Relaxed structures: amorphous Si72Al28 oxynitride with 20% N

A learned potential made each cell by melting and quenching, and DFT then relaxed it at 0 K.

A cell of the glass, with its volume free (Al10N12O49Si26), relaxed in r2SCAN+rVV10:
97
Lattice="10.5834 0 0 0 10.5834 0 0 0 10.5834" pbc="T T T"
Al 3.991 5.631 0.104
Si 8.333 9.258 0.079
O 7.281 8.081 0.221
O 9.308 2.983 0.269
O 9.859 8.68 0.339
O 3.849 3.793 0.477
O 1.816 9.197 0.467
O 10.249 5.488 0.602
Al 1.346 5.579 0.711
Si 0.363 9.807 0.707
O 5.404 1.812 0.888
Al 5.716 8.174 0.898
O 5.409 6.323 1.118
N 2.27 1.475 1.245
O 8.21 10.372 1.242
Si 9.333 4.33 1.259
O 7.851 5.027 1.258
O 2.747 6.584 1.435
Si 2.767 3.04 1.698
O 1.694 4.193 1.71
Si 6.531 5.416 2.059
O 5.562 9.213 2.22
O 0.326 10.327 2.322
Si 5.361 2.349 2.416
Si 1.793 0.707 2.748
N 5.815 4.018 2.669
O 9.746 3.863 2.752
Al 8.878 10.472 2.801
N 3.77 2.775 3.055
Si 2.661 6.758 3.087
O 5.969 1.116 3.197
O 6.7 6.42 3.339
O 1.056 6.889 3.392
O 2.96 10.37 3.378
O 9.032 1.414 3.544
Si 6.014 10.089 3.473
O 3.385 5.431 3.637
Si 4.418 4.221 3.725
Al 10.202 2.66 3.907
O 3.367 7.939 3.87
N 1.305 1.742 4.036
O 9.117 6.491 4.064
N 7.652 9.937 4.09
Si 0.035 6.518 4.601
Si 3.493 9.389 4.616
Si 7.619 6.291 4.689
N 5.168 9.636 4.907
Al 8.072 1.124 5.077
O 0.517 5.049 5.096
O 4.96 4.185 5.214
O 6.82 2.241 5.415
O 7.503 4.809 5.366
Si 2.227 1.937 5.501
O 9.508 2.403 5.64
Al 6.874 9.217 5.634
O 2.414 3.508 5.757
Si 6.381 3.699 5.823
O 2.393 9.553 5.82
N 7.254 7.413 5.904
O 0.09 7.477 5.907
O 3.526 1.305 6.334
Si 1.412 4.595 6.367
O 7.926 10.544 6.606
O 1.067 1.447 6.662
Si 10.304 2.414 7.053
O 2.309 5.704 7.08
Al 1.446 10.27 7.113
O 0.313 3.889 7.339
O 5.983 3.711 7.384
Si 10.326 8 7.416
N 10.352 9.684 7.456
Si 7.45 7.076 7.558
Si 3.869 0.819 7.902
O 4.979 10.193 7.864
Si 8.968 10.582 7.922
O 8.926 7.51 8.012
O 6.312 8.056 8.179
N 9.455 1.653 8.297
O 7.317 5.644 8.276
Si 2.319 6.676 8.368
O 0.862 7.4 8.431
N 3.397 7.947 8.36
Si 4.912 8.683 8.525
Si 6.078 4.69 8.647
N 2.446 0.064 8.652
N 3.997 2.001 9.111
O 4.812 5.562 9.126
O 8.202 9.998 9.214
O 1.047 2.673 9.562
Al 2.838 9.153 9.697
O 2.344 5.794 9.79
Al 2.294 1.51 9.907
Si 10.171 2.048 9.863
O 6.265 3.62 9.87
Si 4.961 2.74 10.233
O 4.66 8.922 10.199
O 10.577 0.555 10.442
